Relaxed crystal structures

Sc3Te2Se (C2/m), relaxed in r2SCAN:
{"group": "C2/m", "cell": {"a": 7.025, "b": 12.206, "c": 7.053, "beta": 109.42}, "sites": [["Sc", "4i", 0.2088, 0, 0.712], ["Sc", "8j", 0.2452, 0.1796, 0.2784], ["Te", "2a", 0, 0, 0], ["Te", "2d", 0, 0.5, 0.5], ["Te", "4g", 0, 0.3418, 0], ["Se", "4h", 0, 0.169, 0.5]]}

La5SiTe4 (I4/m), relaxed in r2SCAN:
{"group": "I4/m", "cell": {"a": 10.222, "c": 6.442}, "sites": [["La", "2a", 0, 0, 0], ["La", "8h", 0.2208, 0.4045, 0], ["Si", "2b", 0, 0, 0.5], ["Te", "8h", 0.0939, 0.6963, 0]]}

Nd3NiTe (P21/m), relaxed in r2SCAN:
{"group": "P2_1/m", "cell": {"a": 8.197, "b": 4.091, "c": 8.853, "beta": 104.33}, "sites": [["Nd", "2e", 0.0735, 0.25, 0.2629], ["Nd", "2e", 0.303, 0.25, 0.9415], ["Nd", "2e", 0.6857, 0.25, 0.4066], ["Ni", "2e", 0.0609, 0.25, 0.5816], ["Te", "2e", 0.6134, 0.25, 0.7625]]}

La3P2Te (P-3m1), relaxed in r2SCAN:
{"group": "P-3m1", "cell": {"a": 4.351, "c": 10.928}, "sites": [["La", "1a", 0, 0, 0], ["La", "2d", "1/3", "2/3", 0.303], ["P", "2d", "1/3", "2/3", 0.8396], ["Te", "1b", 0, 0, 0.5]]}

La3P2Te (C2/m), relaxed in r2SCAN:
{"group": "C2/m", "cell": {"a": 7.586, "b": 13.113, "c": 7.631, "beta": 109.31}, "sites": [["La", "4i", 0.2741, 0, 0.7668], ["La", "8j", 0.2513, 0.1584, 0.2296], ["P", "2a", 0, 0, 0], ["P", "2d", 0, 0.5, 0.5], ["P", "4g", 0, 0.3304, 0], ["Te", "4h", 0, 0.1667, 0.5]]}

Sc7Ni2Te2 (Imm2), relaxed in r2SCAN:
{"group": "Imm2", "cell": {"a": 3.667, "b": 14.349, "c": 9.011}, "sites": [["Sc", "2a", 0, 0, 0], ["Sc", "4d", 0, 0.1347, 0.4166], ["Sc", "4d", 0, 0.3134, 0.6234], ["Sc", "4d", 0, 0.3539, 0.2737], ["Ni", "4d", 0, 0.2355, 0.9354], ["Te", "2a", 0, 0, 0.6635], ["Te", "2b", 0, 0.5, 0.7631]]}

La3PTe2 (C2/m), relaxed in r2SCAN:
{"group": "C2/m", "cell": {"a": 7.736, "b": 13.36, "c": 7.873, "beta": 109.13}, "sites": [["La", "4i", 0.2193, 0, 0.7201], ["La", "8j", 0.2477, 0.1768, 0.2763], ["Te", "2a", 0, 0, 0], ["Te", "2d", 0, 0.5, 0.5], ["Te", "4g", 0, 0.3399, 0], ["P", "4h", 0, 0.1678, 0.5]]}
